Relaxed point defects in CuScSnS3 (Cmc21)

Each is one defect in a periodic cell, named by the atoms that it adds and removes. Nearby atoms may have rearranged, and its site needn't be the most stable one. Unless it was free, the lattice is the bulk crystal's, which may come from another functional.

Cu in place of one Sc atom (Cu11S30Sc9Sn10, charge -2), loosely relaxed in r2SCAN:
60
Lattice="0 0 9.8563 -9.507 -6.531 0 9.507 -6.531 0" pbc="T T T"
Cu -0.001 -12.554 0.032
S -0.003 -7.394 0.049
Cu -5.712 -6.019 0.025
Cu 5.713 -6.019 0.024
S -7.612 -7.41 0.084
S -3.822 -7.406 0.067
S 3.813 -7.403 0.069
S 7.605 -7.41 0.088
Cu 0 -5.428 1.527
S -2.076 -4.773 1.972
S 2.077 -4.778 1.98
S 0 -11.483 2.061
S -5.718 -4.955 2.059
S 5.722 -4.959 2.06
Sc -7.608 -6.622 2.595
Sc -3.803 -6.614 2.552
Sc 3.803 -6.615 2.556
Sc 7.61 -6.624 2.602
S -5.688 -8.356 3.092
S -1.993 -8.443 3.083
S 1.994 -8.45 3.078
S 5.683 -8.358 3.102
S 0.002 -1.863 3.13
Sn -0.006 -9.856 4.166
Sn -3.769 -9.981 4.262
Sn 3.75 -9.986 4.263
Sn -1.875 -3.743 4.348
Sn 1.858 -3.731 4.35
Cu -1.89 -7.086 4.905
Cu 1.883 -7.1 4.904
Cu -5.751 -7.085 4.967
Cu 5.738 -7.08 4.973
S -3.792 -5.758 4.999
S 3.778 -5.76 5.002
S -7.608 -5.702 5.02
S -0.001 -5.718 5.008
S 7.602 -5.699 5.023
Cu -0.004 -0.521 4.96
S -5.714 -8.176 6.993
S -1.912 -8.188 6.969
S 1.914 -8.191 6.974
S 5.717 -8.175 6.998
S 0 -1.638 6.983
Sc -7.606 -6.499 7.477
Sc -3.821 -6.514 7.464
Sc 0.005 -6.523 7.451
Sc 3.823 -6.515 7.465
Sc 7.609 -6.499 7.479
S -0.005 -11.247 8.045
S -5.707 -4.729 8.024
S -1.93 -4.707 8.017
S 1.915 -4.705 8.016
S 5.692 -4.727 8.024
Sn -1.861 -9.459 9.273
Sn 1.857 -9.461 9.28
Sn -3.791 -3.052 9.276
Sn 3.787 -3.051 9.271
Sn -0.005 -3 9.257
Cu -1.948 -6.067 9.839
Cu 1.943 -6.056 9.842

Cu in place of one Sc atom (Cu11S30Sc9Sn10, charge -1, atomic moments summing to 0.8 μB), loosely relaxed in r2SCAN:
60
Lattice="0 0 9.8563 -9.507 -6.531 0 9.507 -6.531 0" pbc="T T T"
Cu 0.002 -12.551 0.034
Cu -5.711 -6.019 0.029
Cu 5.719 -6.012 0.025
S -7.609 -7.401 0.085
S -3.821 -7.401 0.069
S 0.003 -7.387 0.053
S 3.819 -7.397 0.07
S 7.608 -7.402 0.087
Cu -0.005 -5.461 1.523
S -2.073 -4.772 1.967
S 2.064 -4.782 1.977
S -0.003 -11.482 2.064
S -5.719 -4.952 2.062
S 5.717 -4.955 2.063
Sc -3.805 -6.612 2.546
Sc 3.8 -6.611 2.547
Sc -7.606 -6.619 2.583
Sc 7.605 -6.621 2.588
S -5.696 -8.367 3.1
S -2 -8.444 3.096
S 1.989 -8.449 3.098
S 5.677 -8.368 3.11
S -0.004 -1.877 3.139
Sn -0.011 -9.876 4.168
Sn -3.775 -9.992 4.264
Sn 3.744 -9.996 4.265
Sn -1.881 -3.729 4.328
Sn 1.856 -3.724 4.332
Cu -1.898 -7.081 4.912
Cu 1.884 -7.081 4.909
Cu -5.754 -7.086 4.967
Cu 5.732 -7.083 4.973
S -3.798 -5.761 4.996
S 3.782 -5.758 4.998
S -7.612 -5.705 5.016
S -0.006 -5.728 4.994
S 7.6 -5.705 5.018
Cu -0.007 -0.522 4.959
S -5.705 -8.176 6.996
S -1.902 -8.185 6.974
S 1.925 -8.184 6.979
S 5.728 -8.173 7.001
S 0.013 -1.639 6.983
Sc -7.599 -6.496 7.484
Sc -3.819 -6.511 7.472
Sc 0.01 -6.516 7.46
Sc 3.833 -6.513 7.472
Sc 7.618 -6.499 7.484
S -0.004 -11.235 8.047
S -5.703 -4.722 8.026
S -1.929 -4.701 8.017
S 1.919 -4.697 8.01
S 5.7 -4.715 8.024
Sn -0.012 -3.007 9.245
Sn -1.872 -9.471 9.264
Sn 1.859 -9.468 9.28
Sn -3.793 -3.056 9.278
Sn 3.783 -3.058 9.269
Cu -1.947 -6.075 9.84
Cu 1.953 -6.054 9.836

Cu in place of one Sn atom (Cu11S30Sc10Sn9, charge -1), loosely relaxed in r2SCAN:
60
Lattice="0 0 9.8563 -9.507 -6.531 0 9.507 -6.531 0" pbc="T T T"
Cu 0.002 -12.5 0.006
Cu -5.705 -6.001 0.013
Cu -1.897 -5.999 0.009
Cu 1.899 -5.998 0.009
Cu 5.707 -5.998 0.009
S -7.599 -7.399 0.053
S -3.805 -7.366 0.072
S 0 -7.354 0.095
S 3.806 -7.358 0.069
S 7.6 -7.395 0.05
S -0.001 -11.539 2.033
S -1.92 -4.897 2.046
S 1.921 -4.898 2.045
S 5.725 -4.912 2.049
S -5.72 -4.917 2.055
Cu 0.001 -9.411 2.612
Sc -7.599 -6.601 2.562
Sc -3.806 -6.593 2.564
Sc 3.811 -6.595 2.561
Sc 7.602 -6.606 2.561
Sc 0.002 -6.522 2.577
S -5.694 -8.369 3.1
S -1.918 -8.353 3.082
S 1.913 -8.355 3.089
S 5.691 -8.371 3.103
S 0.003 -1.858 3.101
Sn -3.567 -10.145 4.348
Sn -1.991 -3.526 4.305
Sn 1.979 -3.522 4.302
Sn 3.557 -10.146 4.359
Cu -1.886 -7.065 4.944
Cu 1.884 -7.061 4.948
Cu -5.761 -7.048 4.948
Cu 0.001 -0.528 4.936
Cu 5.747 -7.049 4.951
S -7.627 -5.693 5.005
S -3.808 -5.711 5.003
S -0.002 -5.684 5.017
S 3.802 -5.707 5.003
S 7.622 -5.701 5.001
S -5.683 -8.169 6.982
S 5.691 -8.172 6.982
S -1.889 -8.146 6.981
S 1.903 -8.147 6.981
S 0.004 -1.64 6.966
Sc 7.603 -6.499 7.448
Sc -7.593 -6.501 7.452
Sc -3.792 -6.486 7.478
Sc 0.007 -6.475 7.482
Sc 3.807 -6.479 7.473
S -0.002 -11.232 7.997
S -5.726 -4.698 8.012
S -1.913 -4.685 8.021
S 1.908 -4.685 8.018
S 5.725 -4.698 8.008
Sn -1.911 -9.561 9.2
Sn 1.905 -9.562 9.196
Sn -0.005 -2.968 9.245
Sn -3.797 -2.948 9.269
Sn 3.787 -2.947 9.27

Sc in place of one S atom (Cu10S29Sc11Sn10, charge +1), loosely relaxed in r2SCAN:
60
Lattice="0 0 9.8563 -9.507 -6.531 0 9.507 -6.531 0" pbc="T T T"
Cu -1.826 -6.062 0.027
Cu 1.83 -6.069 0.023
S -7.582 -7.364 0.106
S -0.005 -7.447 0.105
S 3.821 -7.357 0.105
S 7.611 -7.353 0.096
S -3.832 -7.311 0.113
Cu 5.684 -5.985 0.087
Cu -5.695 -5.936 0.091
S 0.007 -11.515 1.742
S -1.922 -4.857 2.034
S 1.932 -4.859 2.028
S -5.74 -4.862 2.124
S 5.745 -4.879 2.112
Sc -3.847 -6.503 2.542
Sc 0.004 -6.486 2.458
Sc 3.85 -6.518 2.531
Sc -7.59 -6.616 2.591
Sc 7.61 -6.62 2.579
S 1.934 -8.35 2.987
S -1.945 -8.345 3.005
S -5.727 -8.3 3.185
S 5.738 -8.302 3.179
S 0.005 -1.761 3.184
Sn -0.007 -9.896 3.644
Sn -3.817 -10.03 4.377
Sn 3.801 -10.02 4.389
Sn 1.879 -3.659 4.393
Sn -1.883 -3.641 4.392
Cu 1.904 -7.163 4.935
Cu -1.926 -7.152 4.951
Cu -5.779 -6.967 5.03
Cu 5.784 -6.964 5.025
S -0.004 -5.777 4.988
S -3.765 -5.722 5.032
S 3.757 -5.744 5.022
Cu 0.001 -0.422 4.999
S -7.665 -5.528 5.143
S 7.669 -5.527 5.142
Sc 0.009 -10.338 6.538
S -1.783 -8.418 6.904
S 1.793 -8.416 6.903
S -5.617 -8.227 6.984
S 5.635 -8.237 6.97
S 0.011 -1.536 7.03
Sc -7.453 -6.576 7.547
Sc 0.005 -6.562 7.543
Sc 7.458 -6.583 7.536
Sc -3.76 -6.521 7.516
Sc 3.767 -6.539 7.513
S -5.578 -4.775 7.987
S -1.852 -4.79 8.007
S 1.853 -4.807 7.996
S 5.579 -4.81 7.98
Cu -0.043 -11.572 8.957
Sn -2.08 -9.955 9.196
Sn 2.033 -9.983 9.207
Sn 0.017 -3.072 9.172
Sn -3.767 -2.776 9.428
Sn 3.81 -2.744 9.458

Sc in place of one S atom (Cu10S29Sc11Sn10, charge +3), relaxed in r2SCAN:
60
Lattice="0 0 9.8563 -9.507 -6.531 0 9.507 -6.531 0" pbc="T T T"
S -3.792 -7.465 0.011
S 3.795 -7.463 0
Cu -1.897 -6.087 0.003
Cu 1.903 -6.088 0.002
S 0.001 -7.442 0.178
Cu 0.009 -12.067 0.531
Sc -0.013 -9.512 1.73
S -5.693 -4.9 1.945
S 5.699 -4.905 1.928
S -1.938 -4.879 1.989
S 1.949 -4.88 1.988
Sc -7.555 -6.623 2.464
Sc -3.811 -6.591 2.483
Sc 3.817 -6.601 2.48
Sc 7.557 -6.625 2.462
Sc 0.006 -6.381 2.564
S 1.863 -8.405 3.049
S -5.748 -8.33 3.037
S 5.75 -8.34 3.027
S 0.003 -1.78 2.992
S -1.861 -8.399 3.057
Sn -3.788 -10.211 4.266
Sn 3.779 -10.196 4.28
Sn -1.927 -3.487 4.271
Sn 1.918 -3.49 4.268
Cu -0.001 -0.477 4.831
Cu -1.876 -7.085 4.924
Cu 1.849 -7.097 4.928
Cu -5.754 -7.028 4.905
Cu 5.727 -7.043 4.898
S 3.772 -5.741 4.938
S -7.635 -5.614 4.891
S 7.623 -5.636 4.889
S -3.787 -5.741 4.951
S -0.007 -5.717 5.024
Sn 0.007 -9.929 5.669
S 0.004 -1.664 6.836
S -5.694 -8.186 6.902
S 5.7 -8.195 6.897
S 1.849 -8.251 6.965
S -1.849 -8.244 6.969
Sc -7.6 -6.559 7.347
Sc 7.599 -6.557 7.34
Sc -3.789 -6.513 7.43
Sc 3.8 -6.518 7.424
Sc 0.006 -6.451 7.492
S -0.003 -11.267 7.95
S -1.898 -4.774 8.022
S 1.898 -4.778 8.02
S -5.698 -4.704 7.956
S 5.697 -4.712 7.954
Sn -2.12 -9.724 9.198
Sn 2.127 -9.74 9.23
Sn 0.006 -2.922 9.189
Sn -3.655 -2.88 9.254
Sn 3.658 -2.879 9.254
S -7.687 -7.266 9.831
S 7.709 -7.26 9.832
Cu -5.667 -6.069 9.789
Cu 5.689 -6.088 9.776

Sc in place of one S atom (Cu10S29Sc11Sn10, charge +5), loosely relaxed in r2SCAN:
60
Lattice="0 0 9.8563 -9.507 -6.531 0 9.507 -6.531 0" pbc="T T T"
S -3.766 -7.418 0.01
S 3.761 -7.419 0.004
S -7.567 -7.33 0.036
S 7.573 -7.339 0.039
Cu -1.931 -5.98 0.018
Cu 1.929 -5.981 0.011
S -0.001 -7.265 0.164
Sc -0.01 -9.2 1.648
S -5.783 -4.94 1.984
S 5.797 -4.944 1.975
S -1.977 -4.771 1.998
S 1.984 -4.781 1.997
Sc -3.783 -6.532 2.477
Sc 3.785 -6.546 2.476
Sc -7.396 -6.85 2.55
Sc 7.404 -6.859 2.551
Sc -0.002 -6.209 2.567
S -1.817 -8.289 3.044
S 0.007 -1.791 2.969
S -5.595 -8.408 3.096
S 5.594 -8.412 3.095
S 1.825 -8.32 3.056
Sn -3.757 -10.255 4.315
Sn 3.754 -10.236 4.325
Sn -1.955 -3.516 4.407
Sn 1.948 -3.512 4.391
Cu -5.701 -7.071 4.933
Cu 5.696 -7.075 4.934
Cu -1.841 -7.022 4.923
Cu 1.831 -7.023 4.923
S -7.638 -5.709 4.885
S 3.774 -5.695 4.949
S 7.635 -5.726 4.881
Cu 0.004 -0.591 4.876
S -3.775 -5.699 4.963
S -0.003 -5.622 5.043
Sn 0.003 -9.981 5.641
S -5.66 -8.185 6.927
S 1.829 -8.214 6.946
S 5.665 -8.193 6.926
S 0.004 -1.654 6.929
S -1.835 -8.206 6.951
Sc -7.558 -6.564 7.334
Sc 7.564 -6.567 7.328
Sc -3.8 -6.498 7.433
Sc 3.81 -6.5 7.427
Sc 0.001 -6.409 7.488
S -0.01 -11.262 7.95
S -5.72 -4.661 7.962
S -1.905 -4.714 7.995
S 1.905 -4.72 7.988
S 5.71 -4.673 7.975
Sn -2.15 -9.577 9.152
Sn 2.153 -9.579 9.167
Sn -3.699 -3.013 9.241
Sn 0.002 -3.008 9.248
Sn 3.699 -3.011 9.231
Cu 0.002 -12.899 9.519
Cu -5.645 -6.002 9.792
Cu 5.656 -6.025 9.792

Sc in place of one S atom (Cu10S29Sc11Sn10, charge -1), loosely relaxed in r2SCAN:
60
Lattice="0 0 9.8563 -9.507 -6.531 0 9.507 -6.531 0" pbc="T T T"
Sn 1.623 -9.987 0.435
Sn -1.89 -9.976 0.656
Cu -0.094 -11.758 1.26
S -1.892 -4.978 1.935
S 1.897 -4.981 1.935
S -5.657 -4.941 1.915
S 5.603 -4.944 1.98
Sc -7.584 -6.724 2.3
Sc 3.794 -6.674 2.391
Sc 7.54 -6.702 2.397
Sc -3.827 -6.634 2.355
Sc 0.007 -6.627 2.371
S -5.672 -8.42 2.936
S -1.832 -8.545 3.008
S 1.838 -8.528 2.999
S 5.665 -8.422 2.996
S -0.005 -1.94 2.952
Sc -0.001 -10.542 3.362
Sn -1.861 -3.652 4.208
Sn 1.821 -3.627 4.191
Sn -3.919 -10.152 4.324
Sn 3.853 -10.136 4.252
Cu -5.78 -7.037 4.733
S -7.674 -5.626 4.715
Cu -0.007 -0.511 4.713
Cu 5.761 -7.049 4.817
S -3.784 -5.772 4.801
S 3.793 -5.761 4.841
S 0.002 -5.739 4.841
S 7.68 -5.597 4.783
Cu -1.911 -7.133 4.889
Cu 1.905 -7.136 4.871
Sn 0.044 -9.707 6.131
S -5.658 -8.156 6.761
S 5.741 -8.146 6.832
S 0.009 -1.584 6.778
S -1.833 -8.181 6.887
S 1.897 -8.166 6.887
Sc -7.549 -6.488 7.295
Sc -3.775 -6.445 7.342
Sc 0.024 -6.42 7.429
Sc 3.848 -6.431 7.382
Sc 7.59 -6.433 7.364
S -5.631 -4.724 7.749
S 5.684 -4.752 7.813
S -1.886 -4.729 7.899
S 1.914 -4.716 7.924
S 0.082 -11.311 8.029
Sn -4.034 -2.979 9.079
Sn 3.946 -2.895 9.103
Sn -0.027 -2.786 9.118
S -7.538 -7.394 9.683
Cu 1.865 -6.06 9.75
Cu -1.831 -6.043 9.75
Cu 5.699 -5.998 9.736
Cu -5.658 -5.929 9.668
S 0.013 -7.445 9.824
S 3.834 -7.352 9.784
S -3.813 -7.31 9.755
S 7.728 -7.188 9.788

Sc in place of one S atom (Cu10S29Sc11Sn10, charge -3), loosely relaxed in r2SCAN:
60
Lattice="0 0 9.8563 -9.507 -6.531 0 9.507 -6.531 0" pbc="T T T"
Cu -1.893 -5.977 -0.001
Cu 1.88 -5.937 -0.001
S -3.779 -7.34 0.102
S 3.766 -7.298 0.104
S 0.008 -7.238 0.069
Cu -5.688 -5.988 0.09
Cu 5.691 -5.983 0.091
S -7.608 -7.297 0.162
S 7.601 -7.297 0.168
S 0.006 -11.521 2.027
S -1.961 -4.773 2.033
S 1.964 -4.77 2.036
S -5.742 -4.853 2.132
S 5.766 -4.854 2.129
Sc 0.002 -6.396 2.389
Sc -3.834 -6.496 2.483
Sc 3.848 -6.484 2.495
Sc -7.593 -6.613 2.616
Sc 7.608 -6.61 2.621
S -1.882 -8.259 2.971
S 1.892 -8.246 2.972
S -5.672 -8.307 3.172
S 5.67 -8.282 3.203
S -0.003 -1.795 3.211
Sn -0.002 -9.768 3.827
Sn -3.827 -10.056 4.407
Sn 3.793 -10.044 4.415
Sn -1.922 -3.608 4.429
Sn 1.883 -3.57 4.41
Cu -1.911 -7.064 4.921
Cu 1.915 -7.044 4.914
S -0.006 -5.632 4.929
Cu -5.797 -6.99 5.02
Cu 5.782 -6.935 5.032
S -3.795 -5.685 4.976
S 3.791 -5.641 4.984
Cu -0.006 -0.445 5.03
S -7.656 -5.577 5.144
S 7.663 -5.557 5.165
Sc 0.024 -10.378 6.625
S -1.77 -8.319 6.817
S 1.819 -8.293 6.814
S -5.628 -8.23 6.959
S 5.631 -8.209 6.968
S -0.004 -1.547 7.052
Sc -3.642 -6.629 7.444
Sc 0.019 -6.563 7.438
Sc 3.677 -6.59 7.443
Sc -7.476 -6.474 7.606
Sc 7.484 -6.466 7.615
S -5.405 -4.902 7.931
S -1.864 -4.738 7.942
S 1.867 -4.708 7.938
S 5.427 -4.845 7.961
Sn -1.427 -10.167 9.119
Sn 1.492 -10.189 9.085
Sn -0.031 -3.161 9.123
Sn -4.198 -3.002 9.265
Sn 4.095 -3.01 9.255
Cu 0.004 -12.458 9.589

Sc in place of one S atom (Cu10S29Sc11Sn10, charge +2, atomic moments summing to 0.6 μB), loosely relaxed in r2SCAN:
60
Lattice="0 0 9.8563 -9.507 -6.531 0 9.507 -6.531 0" pbc="T T T"
Cu -1.833 -6.072 0.021
Cu 1.834 -6.076 0.016
S -0.003 -7.471 0.092
S -3.815 -7.386 0.092
S 3.802 -7.411 0.083
S -7.655 -7.288 0.08
S 7.656 -7.283 0.077
Cu -5.685 -6.006 0.085
Cu 5.67 -6.025 0.079
S 0.004 -11.493 1.791
S -1.924 -4.873 2.02
S 1.929 -4.874 2.015
S -5.732 -4.865 2.093
S 5.731 -4.882 2.09
Sc -3.848 -6.518 2.537
Sc 0.003 -6.491 2.465
Sc 3.847 -6.53 2.532
Sc -7.591 -6.609 2.588
Sc 7.603 -6.612 2.577
S -1.947 -8.353 3.003
S 1.937 -8.351 2.993
S -5.742 -8.304 3.168
S 5.746 -8.301 3.172
S 0.001 -1.76 3.172
Sn -0.005 -9.86 3.677
Sn -3.838 -10.051 4.37
Sn 3.836 -10.05 4.377
Sn -1.875 -3.629 4.369
Sn 1.875 -3.638 4.366
Cu -1.921 -7.151 4.947
Cu 1.906 -7.154 4.94
Cu -5.778 -6.975 5.016
Cu 5.781 -6.961 5.018
S -0.005 -5.786 4.985
S -3.772 -5.734 5.025
S 3.762 -5.741 5.018
Cu -0.002 -0.417 4.989
S -7.666 -5.529 5.147
S 7.67 -5.522 5.151
Sc 0.016 -10.33 6.545
S -1.783 -8.423 6.913
S 1.795 -8.421 6.912
S -5.636 -8.225 6.97
S 5.648 -8.23 6.958
S 0.007 -1.563 7.003
Sc -7.464 -6.597 7.511
Sc 0.004 -6.556 7.519
Sc 7.469 -6.607 7.511
Sc -3.776 -6.503 7.516
Sc 3.782 -6.506 7.509
S -5.61 -4.751 8.043
S -1.864 -4.797 8.007
S 1.86 -4.805 8
S 5.616 -4.773 8.031
Cu 0.001 -11.662 9.158
Sn 0.007 -3.04 9.191
Sn -2.003 -9.844 9.262
Sn 2.004 -9.834 9.282
Sn -3.737 -2.82 9.383
Sn 3.752 -2.79 9.405

Sc in place of one S atom (Cu10S29Sc11Sn10, charge +4, atomic moments summing to 0.5 μB), loosely relaxed in r2SCAN:
60
Lattice="0 0 9.8563 -9.507 -6.531 0 9.507 -6.531 0" pbc="T T T"
S -3.776 -7.452 0.011
S 3.777 -7.453 0.001
S -7.686 -7.228 0.012
S 7.69 -7.227 0.014
Cu -1.905 -6.041 0.011
Cu 1.91 -6.042 0.006
Cu 0.002 -12.315 0.158
S 0.003 -7.379 0.164
Sc -0.009 -9.412 1.676
S -5.707 -4.922 1.965
S 1.96 -4.854 1.994
S 5.721 -4.925 1.956
S -1.945 -4.845 1.997
Sc -7.477 -6.716 2.51
Sc 7.481 -6.725 2.512
Sc -3.789 -6.576 2.485
Sc 3.799 -6.593 2.483
Sc 0.004 -6.337 2.561
S -1.839 -8.38 3.046
S 1.847 -8.395 3.047
S 0.006 -1.793 2.981
S -5.694 -8.365 3.06
S 5.696 -8.377 3.058
Sn -3.787 -10.242 4.286
Sn 3.782 -10.222 4.296
Sn -1.926 -3.509 4.32
Sn 1.922 -3.504 4.304
Cu 0.001 -0.522 4.835
Cu -5.721 -7.057 4.923
Cu -1.866 -7.076 4.916
Cu 1.849 -7.078 4.914
Cu 5.706 -7.071 4.925
S -7.629 -5.655 4.895
S 3.771 -5.732 4.946
S 7.621 -5.675 4.893
S -3.774 -5.733 4.959
S -0.005 -5.7 5.028
Sn 0.006 -9.941 5.61
S -5.697 -8.171 6.928
S 5.704 -8.181 6.928
S 0.002 -1.655 6.871
S -1.845 -8.234 6.963
S 1.844 -8.241 6.955
Sc -7.611 -6.547 7.365
Sc -3.792 -6.512 7.43
Sc 3.804 -6.514 7.426
Sc 7.612 -6.546 7.362
Sc 0.003 -6.431 7.492
S -0.003 -11.251 7.909
S 1.898 -4.752 8.007
S -5.683 -4.666 7.984
S -1.898 -4.748 8.012
S 5.676 -4.673 7.989
Sn -2.138 -9.633 9.18
Sn 2.135 -9.646 9.191
Sn -3.692 -2.969 9.227
Sn 3.686 -2.968 9.222
Sn -0.002 -2.923 9.211
Cu -5.663 -6.055 9.795
Cu 5.671 -6.07 9.788

Sc in place of one S atom (Cu10S29Sc11Sn10, charge -2, atomic moments summing to 0.6 μB), loosely relaxed in r2SCAN:
60
Lattice="0 0 9.8563 -9.507 -6.531 0 9.507 -6.531 0" pbc="T T T"
Sn 1.647 -10.03 0.461
Sn -1.876 -9.988 0.652
Cu -0.087 -11.797 1.234
S -1.886 -4.973 1.934
S 1.902 -4.979 1.933
S -5.64 -4.919 1.922
S 5.596 -4.944 1.983
Sc -7.574 -6.694 2.3
Sc 0.01 -6.668 2.364
Sc 3.767 -6.696 2.434
Sc 7.541 -6.68 2.41
Sc -3.812 -6.632 2.367
S -5.683 -8.419 2.936
S -1.838 -8.556 2.996
S 1.853 -8.541 2.997
S 5.695 -8.432 3.005
S 0.002 -1.938 2.961
Sc 0.007 -10.491 3.311
Sn -1.847 -3.652 4.188
Sn 1.817 -3.623 4.168
Sn -3.943 -10.093 4.293
Sn 3.862 -10.037 4.255
Cu -5.78 -7.027 4.733
S -7.671 -5.626 4.725
Cu -0.002 -0.502 4.721
Cu 5.771 -7.038 4.82
S -3.781 -5.779 4.802
S 0.014 -5.765 4.838
S 7.684 -5.592 4.792
Cu 1.934 -7.163 4.9
Cu -1.923 -7.138 4.886
S 3.799 -5.768 4.852
Sn 0.035 -9.718 6.111
S -5.659 -8.158 6.765
S 5.733 -8.159 6.831
S 0.01 -1.604 6.784
S -1.835 -8.187 6.887
S 1.888 -8.184 6.916
Sc -7.556 -6.488 7.279
Sc -3.778 -6.44 7.342
Sc 0.025 -6.423 7.425
Sc 3.847 -6.439 7.387
Sc 7.588 -6.446 7.354
S -5.633 -4.729 7.744
S 5.685 -4.762 7.813
S -1.893 -4.73 7.89
S 1.921 -4.72 7.914
S 0.066 -11.325 8.012
Sn -4.058 -2.964 9.096
Sn 3.952 -2.893 9.112
Sn -0.036 -2.791 9.13
S -7.542 -7.407 9.682
Cu 1.853 -6.051 9.747
Cu -1.836 -6.038 9.746
Cu 5.701 -5.993 9.743
Cu -5.684 -5.914 9.679
S 0.003 -7.43 9.806
S -3.828 -7.297 9.753
S 3.83 -7.343 9.793
S 7.719 -7.209 9.792

Sc in place of one Cu atom (Cu9S30Sc11Sn10, charge +2), loosely relaxed in r2SCAN:
60
Lattice="0 0 9.8563 -9.507 -6.531 0 9.507 -6.531 0" pbc="T T T"
Sc 0 -12.32 0.049
S -3.788 -7.389 0.045
S 0.001 -7.396 0.037
S 3.79 -7.39 0.043
Cu -5.682 -5.969 0.001
Cu -1.901 -5.992 0.001
Cu 5.677 -5.977 0.004
S -7.6 -7.288 0.068
S 7.602 -7.289 0.07
S -5.666 -4.924 2.046
S -1.88 -4.914 2.031
S 1.894 -4.91 2.026
S 5.686 -4.924 2.048
S 0.008 -11.429 2.23
Sc -3.765 -6.579 2.538
Sc 0.01 -6.587 2.528
Sc 3.779 -6.577 2.536
Sc -7.499 -6.634 2.642
Sc 7.514 -6.641 2.645
S -5.68 -8.382 3.062
S -1.878 -8.394 3.081
S 1.889 -8.392 3.08
S 5.686 -8.381 3.069
S 0.004 -1.822 3.095
Sn -3.823 -10.079 4.298
Sn 3.815 -10.08 4.299
Sn -1.876 -3.571 4.306
Sn 1.876 -3.569 4.305
Sn -0.002 -9.894 4.457
Cu -5.699 -7.079 4.925
Cu -1.901 -7.067 4.926
Cu 1.903 -7.062 4.92
Cu 5.7 -7.075 4.931
S -7.584 -5.678 4.983
S -3.79 -5.705 4.976
S 0 -5.704 4.975
S 3.791 -5.7 4.977
S 7.59 -5.676 4.983
Cu 0 -0.527 4.958
S -5.67 -8.178 6.94
S -1.889 -8.192 6.949
S 1.905 -8.189 6.942
S 5.686 -8.178 6.941
S 0.007 -1.588 6.989
Sc -7.513 -6.518 7.347
Sc 7.523 -6.515 7.344
Sc -3.779 -6.501 7.437
Sc 0.007 -6.516 7.442
Sc 3.796 -6.497 7.438
S 0.007 -11.214 7.797
S -5.649 -4.695 7.988
S -1.875 -4.709 7.983
S 1.875 -4.709 7.981
S 5.648 -4.698 7.996
Sn 1.954 -9.394 9.239
Sn -3.815 -3.089 9.196
Sn -0.004 -3.102 9.184
Sn 3.806 -3.089 9.194
Sn -1.964 -9.378 9.26
Cu 1.905 -5.993 9.855

Sc in place of one Cu atom (Cu9S30Sc11Sn10, charge +1, atomic moments summing to 0.7 μB), loosely relaxed in r2SCAN:
60
Lattice="0 0 9.8563 -9.507 -6.531 0 9.507 -6.531 0" pbc="T T T"
Sc -0.032 -12.374 0.034
S -3.782 -7.392 0.044
S 0.001 -7.398 0.036
S 3.786 -7.384 0.041
Cu -5.685 -5.981 0.004
Cu -1.899 -5.992 0
Cu 1.903 -5.993 -0.001
Cu 5.684 -5.982 0.005
S 7.557 -7.356 0.096
S -7.585 -7.323 0.077
S -5.651 -4.917 2.04
S -1.877 -4.92 2.034
S 1.894 -4.92 2.035
S 5.678 -4.903 2.039
S 0.019 -11.413 2.223
Sc -3.768 -6.589 2.543
Sc 0.008 -6.603 2.537
Sc 3.793 -6.587 2.538
Sc -7.519 -6.593 2.608
Sc 7.55 -6.592 2.608
S -5.682 -8.38 3.064
S -1.88 -8.397 3.089
S 1.9 -8.386 3.084
S 5.693 -8.382 3.06
S 0.01 -1.823 3.097
Sn -3.815 -10.088 4.303
Sn 3.811 -10.064 4.294
Sn -1.904 -3.536 4.288
Sn 1.882 -3.542 4.293
Sn -0.016 -9.996 4.47
Cu -5.696 -7.078 4.925
Cu -1.901 -7.058 4.922
Cu 5.698 -7.078 4.922
Cu 1.902 -7.047 4.915
S -7.581 -5.684 4.988
S -3.792 -5.705 4.98
S -0.001 -5.699 4.976
S 3.799 -5.697 4.977
S 7.592 -5.678 4.998
Cu 0.005 -0.527 4.963
S -5.666 -8.18 6.944
S -1.89 -8.187 6.946
S 1.909 -8.18 6.938
S 5.678 -8.178 6.943
S 0.01 -1.587 7.003
Sc -7.526 -6.498 7.378
Sc -3.788 -6.501 7.433
Sc 0.007 -6.51 7.442
Sc 3.809 -6.496 7.436
Sc 7.546 -6.491 7.405
S 0.029 -11.19 7.783
S -5.651 -4.699 7.993
S -1.88 -4.712 7.981
S 1.878 -4.712 7.98
S 5.653 -4.686 8.005
Sn -1.958 -9.405 9.241
Sn 1.94 -9.428 9.22
Sn -0.016 -3.09 9.183
Sn 3.794 -3.07 9.192
Sn -3.815 -3.05 9.186
